Relaxed structures: P42/mnm GeO2(110) on R3m BaTiO3(11-20)

4 cells of GeO2(110) on 3 of BaTiO3(11-20), with [001] along [1-102]; the film is strained by −1.5% and −3.5% in the plane and +0.7% along its normal. The learned potential PET-MAD placed the film on the substrate, for up to three pairs of terminations. DFT then relaxed up to 6 Å on each side of the interface, with the rest of the substrate held and the rest of the film rigid, and the same atoms of each slab alone.

The strained slab of P42/mnm GeO2(110) alone (48 Ge and 96 O atoms), relaxed in r2SCAN+rVV10:
144
Lattice="0.0153 5.6645 0 -12.0047 0 0 0 0 32" pbc="T T F"
O -11.04 1.158 6.876
O -5.039 1.159 6.878
O -11.035 3.991 6.877
O -5.034 3.991 6.875
Ge -11.038 2.574 7.952
O -9.162 2.575 8.027
O -6.913 2.575 8.026
Ge -5.037 2.576 7.952
O -3.16 2.574 8.024
O -0.91 2.575 8.023
Ge -11.031 5.407 7.953
O -9.154 5.408 8.024
O -6.905 5.407 8.024
Ge -5.029 5.406 7.952
O -3.153 5.409 8.028
O -0.902 5.405 8.027
Ge -8.041 1.159 8.328
Ge -2.038 1.158 8.328
Ge -8.034 3.991 8.329
Ge -2.032 3.991 8.328
O -11.04 1.159 9.356
O -5.04 1.158 9.353
O -11.038 3.989 9.354
O -5.035 3.992 9.355
O -8.04 1.158 10.111
O -2.037 1.159 10.11
O -8.034 3.992 10.111
O -2.032 3.991 10.111
Ge -11.043 1.162 11.22
Ge -5.041 1.159 11.219
Ge -11.037 3.994 11.219
Ge -5.034 3.991 11.22
O -9.856 2.578 11.299
O -6.22 2.575 11.301
O -3.853 2.574 11.3
O -0.219 2.578 11.301
O -9.848 5.409 11.299
O -6.213 5.409 11.301
O -3.846 5.406 11.298
O -0.21 5.412 11.301
Ge -8.038 2.575 11.363
Ge -2.036 2.575 11.363
Ge -8.031 5.407 11.363
Ge -2.028 5.407 11.363
O -8.043 1.159 12.529
O -2.041 1.159 12.529
O -8.036 3.991 12.529
O -2.034 3.991 12.529
O -11.043 1.159 13.208
O -5.04 1.159 13.208
O -11.035 3.991 13.208
O -5.033 3.991 13.208
Ge -8.042 1.159 14.435
Ge -2.04 1.159 14.435
Ge -11.04 2.575 14.435
O -9.21 2.572 14.435
O -6.868 2.578 14.431
Ge -5.037 2.575 14.435
O -3.207 2.572 14.435
O -0.865 2.578 14.431
Ge -8.035 3.991 14.435
Ge -2.032 3.991 14.435
Ge -11.032 5.407 14.435
O -9.202 5.405 14.435
O -6.86 5.411 14.431
Ge -5.03 5.407 14.435
O -3.2 5.405 14.435
O -0.858 5.411 14.431
O -11.045 1.159 15.66
O -5.042 1.159 15.66
O -11.037 3.991 15.66
O -5.035 3.991 15.66
O -8.042 1.159 16.339
O -2.039 1.159 16.339
O -8.034 3.991 16.339
O -2.032 3.991 16.339
Ge -11.043 1.159 17.566
Ge -5.041 1.159 17.566
O -9.869 2.578 17.563
Ge -8.039 2.575 17.566
O -6.208 2.572 17.566
O -3.867 2.578 17.563
Ge -2.036 2.575 17.566
O -0.206 2.572 17.566
Ge -11.036 3.991 17.566
Ge -5.034 3.991 17.566
O -9.861 5.411 17.563
Ge -8.031 5.407 17.566
O -6.201 5.405 17.566
O -3.859 5.411 17.563
Ge -2.029 5.407 17.566
O -0.198 5.405 17.566
O -8.043 1.159 18.791
O -2.041 1.159 18.791
O -8.036 3.991 18.791
O -2.034 3.991 18.791
O -11.043 1.159 19.471
O -5.04 1.159 19.471
O -11.035 3.991 19.471
O -5.033 3.991 19.471
Ge -11.039 2.575 20.635
Ge -5.037 2.575 20.635
Ge -11.032 5.407 20.635
Ge -5.029 5.407 20.635
O -9.221 2.576 20.703
O -6.855 2.574 20.7
O -3.219 2.576 20.703
O -0.853 2.574 20.7
O -9.214 5.408 20.703
O -6.848 5.406 20.7
O -3.211 5.408 20.703
O -0.845 5.406 20.7
Ge -8.042 1.158 20.77
Ge -2.04 1.158 20.77
Ge -8.035 3.991 20.77
Ge -2.032 3.991 20.77
O -11.044 1.159 21.888
O -5.042 1.159 21.888
O -11.037 3.991 21.888
O -5.034 3.991 21.888
O -8.039 1.158 22.644
O -2.037 1.158 22.644
O -8.032 3.99 22.644
O -2.029 3.99 22.644
Ge -11.043 1.159 23.67
Ge -5.041 1.159 23.67
Ge -11.035 3.991 23.67
Ge -5.033 3.991 23.67
O -9.918 2.576 23.987
Ge -8.037 2.576 24.031
O -6.157 2.576 23.994
O -3.916 2.576 23.987
Ge -2.035 2.576 24.031
O -0.154 2.576 23.994
O -9.911 5.408 23.987
Ge -8.03 5.408 24.031
O -6.149 5.409 23.994
O -3.908 5.408 23.987
Ge -2.027 5.408 24.031
O -0.147 5.409 23.994
O -8.044 1.16 25.117
O -2.042 1.16 25.117
O -8.036 3.992 25.117
O -2.034 3.992 25.117
